Relaxed structures from a DFT study of an adatom of Se on free-standing monolayer GeSe (puckered)

They can include metastable forms and reference structures, such as a clean host or a free molecule. Learned potentials proposed many of the starting structures, and made any amorphous part.

A slab (Ge50Se51, charge -1, net moment 1 μB), relaxed in r2SCAN+rVV10:
101
Lattice="18.8253 0 0 0 23.1651 0 0 0 19" pbc="T T F"
Ge 15.087 23.122 7.03
Ge 18.799 23.122 7.031
Ge 15.171 4.473 7.148
Ge 18.715 4.473 7.149
Se 16.943 21.418 7.08
Ge 3.706 4.551 7.222
Ge 7.53 4.582 7.223
Ge 11.355 4.551 7.222
Ge 3.767 18.504 7.248
Ge 7.53 18.46 7.232
Ge 11.294 18.504 7.248
Ge 3.753 23.091 7.196
Ge 7.531 23.11 7.209
Ge 11.308 23.091 7.197
Se 1.854 2.804 7.329
Se 13.207 2.805 7.328
Se 5.638 2.86 7.328
Se 9.423 2.86 7.328
Ge 3.75 9.215 7.274
Ge 7.53 9.198 7.275
Ge 11.311 9.215 7.274
Ge 15.065 9.222 7.265
Ge 18.821 9.222 7.266
Ge 3.759 13.872 7.288
Ge 7.53 13.882 7.294
Ge 11.301 13.872 7.288
Ge 15.063 13.871 7.289
Ge 18.823 13.872 7.29
Ge 15.069 18.545 7.316
Ge 18.817 18.545 7.317
Se 1.885 21.352 7.308
Se 5.656 21.38 7.348
Se 9.405 21.379 7.349
Se 13.176 21.352 7.308
Se 1.874 7.503 7.407
Se 5.637 7.482 7.403
Se 9.424 7.482 7.402
Se 13.186 7.503 7.406
Se 16.943 7.507 7.369
Se 1.878 12.145 7.423
Se 5.645 12.15 7.422
Se 9.416 12.15 7.421
Se 13.183 12.144 7.423
Se 16.943 12.146 7.425
Se 5.642 16.739 7.378
Se 9.418 16.739 7.378
Se 1.861 16.798 7.409
Se 13.199 16.798 7.408
Se 16.943 16.803 7.424
Se 16.943 2.799 7.467
Se 0.077 0.313 9.521
Se 14.985 0.315 9.52
Se 3.753 0.542 9.646
Se 11.308 0.542 9.646
Se 15.075 5.127 9.638
Se 18.811 5.127 9.638
Se 7.531 0.551 9.653
Se 3.735 5.123 9.68
Se 7.53 5.139 9.684
Se 11.326 5.123 9.679
Se 3.764 9.812 9.727
Se 7.53 9.804 9.722
Se 11.297 9.812 9.726
Se 15.065 9.812 9.728
Se 18.821 9.812 9.729
Se 0 14.473 9.74
Se 3.758 14.474 9.735
Se 7.53 14.472 9.74
Se 11.303 14.474 9.735
Se 15.061 14.473 9.74
Se 3.764 19.096 9.681
Se 7.53 19.066 9.677
Se 11.296 19.095 9.68
Ge 16.943 20.758 9.741
Ge 1.773 2.199 9.768
Ge 13.288 2.2 9.767
Ge 5.631 2.266 9.777
Ge 9.43 2.266 9.777
Ge 5.62 6.843 9.842
Ge 9.441 6.844 9.842
Ge 16.943 6.833 9.82
Ge 5.644 16.207 9.838
Ge 9.417 16.207 9.838
Se 0.014 19.111 9.789
Se 15.047 19.11 9.789
Ge 5.651 20.801 9.803
Ge 9.41 20.8 9.803
Ge 1.88 20.905 9.81
Ge 13.181 20.904 9.81
Ge 1.829 6.839 9.853
Ge 13.232 6.84 9.852
Ge 1.876 11.532 9.872
Ge 5.646 11.534 9.867
Ge 9.415 11.534 9.867
Ge 13.184 11.532 9.872
Ge 16.943 11.534 9.876
Ge 1.879 16.206 9.86
Ge 13.181 16.206 9.859
Ge 16.943 16.199 9.869
Ge 16.943 0.886 11.062
Se 16.941 21.759 11.97

A slab (Ge50Se51, charge -1, net moment 1 μB), relaxed in rev-vdW-DF2:
101
Lattice="19.7983 0 0 0 21.4263 0 0 0 19" pbc="T T F"
Se 17.819 19.683 6.752
Ge 16.005 0.027 6.948
Ge 19.633 0.027 6.949
Se 17.819 2.511 6.906
Se 1.974 2.522 7.081
Se 13.866 2.523 7.08
Se 5.932 2.557 7.129
Se 9.908 2.557 7.129
Ge 15.943 4.204 7.11
Ge 19.696 4.204 7.11
Ge 7.92 0.011 7.215
Ge 3.916 4.296 7.213
Ge 7.92 4.31 7.228
Ge 11.924 4.296 7.213
Se 5.935 6.849 7.211
Se 9.904 6.849 7.211
Se 17.819 6.844 7.15
Se 1.973 6.856 7.199
Se 13.867 6.856 7.198
Se 1.973 11.149 7.248
Se 5.936 11.149 7.249
Se 9.903 11.149 7.249
Se 13.867 11.149 7.248
Se 1.947 15.448 7.231
Se 5.933 15.403 7.207
Se 9.906 15.403 7.207
Se 13.893 15.448 7.23
Se 1.956 19.657 7.172
Se 5.94 19.681 7.161
Se 9.9 19.681 7.161
Se 13.884 19.657 7.173
Ge 3.9 21.409 7.201
Ge 11.94 21.408 7.201
Ge 3.939 8.612 7.301
Ge 7.92 8.612 7.314
Ge 11.901 8.612 7.301
Ge 15.844 8.601 7.284
Ge 19.794 8.601 7.284
Se 17.819 11.157 7.251
Ge 0 12.926 7.339
Ge 3.953 12.921 7.331
Ge 7.92 12.933 7.335
Ge 11.887 12.921 7.331
Ge 15.84 12.925 7.338
Se 17.819 15.443 7.254
Ge 3.917 17.207 7.286
Ge 7.92 17.153 7.267
Ge 11.923 17.207 7.286
Ge 15.891 17.264 7.358
Ge 19.747 17.264 7.359
Se 15.884 0.254 9.504
Se 19.754 0.252 9.505
Ge 1.853 2.111 9.582
Ge 13.987 2.112 9.581
Ge 5.911 2.17 9.637
Ge 9.929 2.17 9.637
Se 3.921 0.421 9.715
Se 7.92 0.427 9.728
Se 11.919 0.422 9.714
Se 3.92 4.645 9.737
Se 11.92 4.645 9.737
Se 15.881 4.608 9.665
Se 19.757 4.608 9.666
Ge 1.885 6.37 9.709
Ge 5.904 6.412 9.715
Ge 9.935 6.413 9.715
Ge 13.954 6.371 9.709
Ge 17.819 6.36 9.663
Ge 1.966 15.087 9.749
Ge 5.926 15.066 9.727
Ge 9.913 15.066 9.727
Ge 13.873 15.087 9.748
Ge 5.924 19.319 9.676
Ge 9.916 19.319 9.677
Ge 1.912 19.382 9.725
Ge 13.928 19.381 9.725
Se 7.92 4.672 9.754
Se 3.954 8.981 9.814
Se 7.92 8.979 9.824
Se 11.886 8.981 9.814
Se 15.848 8.971 9.805
Se 19.79 8.971 9.806
Ge 1.97 10.733 9.763
Ge 5.932 10.747 9.763
Ge 9.907 10.747 9.763
Ge 13.869 10.733 9.763
Ge 17.819 10.734 9.763
Se 3.946 13.298 9.838
Se 7.92 13.297 9.841
Se 11.894 13.298 9.838
Ge 17.819 15.07 9.768
Se 3.957 17.567 9.794
Se 7.92 17.564 9.784
Se 11.882 17.566 9.793
Se 0.001 13.3 9.851
Se 15.839 13.3 9.851
Se 15.85 17.57 9.884
Se 19.788 17.57 9.885
Ge 17.819 19.412 9.874
Ge 17.819 1.06 11.138
Se 17.817 20.325 12.248

A slab (Ge50Se51, charge -2), relaxed in rev-vdW-DF2:
101
Lattice="19.7983 0 0 0 21.4263 0 0 0 19" pbc="T T F"
Se 17.818 19.675 6.735
Se 17.818 2.487 6.788
Ge 16.008 0.025 6.941
Ge 19.629 0.025 6.941
Ge 15.939 4.18 7.047
Ge 19.697 4.179 7.047
Se 1.977 2.506 7.064
Se 13.861 2.506 7.064
Se 5.933 2.552 7.107
Se 9.906 2.553 7.107
Se 1.968 6.842 7.136
Se 5.929 6.843 7.142
Se 9.909 6.843 7.142
Se 13.871 6.842 7.136
Se 17.818 6.832 7.084
Se 5.934 15.402 7.143
Se 9.904 15.403 7.143
Se 1.958 19.66 7.149
Se 5.942 19.677 7.139
Se 9.897 19.676 7.14
Se 13.881 19.66 7.149
Ge 7.92 0.002 7.196
Ge 3.913 4.281 7.17
Ge 7.919 4.301 7.187
Ge 11.925 4.281 7.171
Ge 3.933 8.595 7.214
Ge 7.919 8.6 7.224
Ge 11.906 8.595 7.214
Ge 15.846 8.583 7.195
Ge 19.791 8.583 7.195
Se 5.935 11.138 7.159
Se 9.904 11.138 7.16
Se 1.964 11.152 7.16
Se 13.875 11.152 7.161
Se 17.818 11.158 7.163
Ge 3.949 12.911 7.24
Ge 7.919 12.912 7.238
Ge 11.889 12.911 7.24
Se 1.954 15.442 7.173
Se 13.884 15.441 7.173
Se 17.818 15.452 7.201
Ge 7.919 17.149 7.223
Ge 3.918 17.197 7.241
Ge 11.921 17.197 7.241
Ge 3.904 21.404 7.189
Ge 11.935 21.404 7.189
Ge 15.842 12.923 7.257
Ge 19.795 12.923 7.257
Ge 15.884 17.264 7.316
Ge 19.753 17.264 7.316
Se 15.889 0.272 9.494
Se 19.749 0.271 9.494
Ge 1.849 2.102 9.573
Ge 13.99 2.102 9.574
Ge 5.91 2.158 9.619
Ge 9.928 2.158 9.62
Se 15.891 4.585 9.601
Se 19.746 4.585 9.6
Ge 17.819 6.343 9.596
Ge 1.874 6.352 9.642
Ge 5.902 6.419 9.646
Ge 9.936 6.419 9.646
Ge 13.965 6.352 9.642
Se 3.931 0.416 9.695
Se 7.919 0.423 9.702
Se 11.908 0.416 9.695
Se 3.921 4.651 9.687
Se 7.919 4.687 9.704
Se 11.918 4.652 9.688
Se 3.947 8.978 9.726
Se 7.919 8.975 9.735
Se 11.892 8.978 9.726
Se 15.849 8.972 9.715
Se 19.788 8.972 9.715
Ge 1.966 10.732 9.669
Ge 5.929 10.741 9.667
Ge 9.91 10.74 9.667
Ge 13.873 10.732 9.669
Ge 17.819 10.731 9.669
Se 3.947 13.281 9.749
Se 7.919 13.281 9.747
Se 11.891 13.281 9.749
Ge 5.927 15.047 9.657
Ge 9.912 15.047 9.657
Ge 1.968 15.073 9.688
Ge 13.871 15.073 9.688
Ge 17.819 15.063 9.709
Se 7.919 17.547 9.739
Se 3.958 17.558 9.746
Se 11.881 17.558 9.746
Ge 5.922 19.299 9.656
Ge 9.916 19.299 9.656
Ge 1.907 19.367 9.7
Ge 13.933 19.367 9.7
Se 15.842 13.292 9.771
Se 19.795 13.292 9.771
Se 0.006 17.555 9.839
Se 15.833 17.555 9.839
Ge 17.819 19.395 9.84
Ge 17.819 1.029 11.168
Se 17.818 20.302 12.265
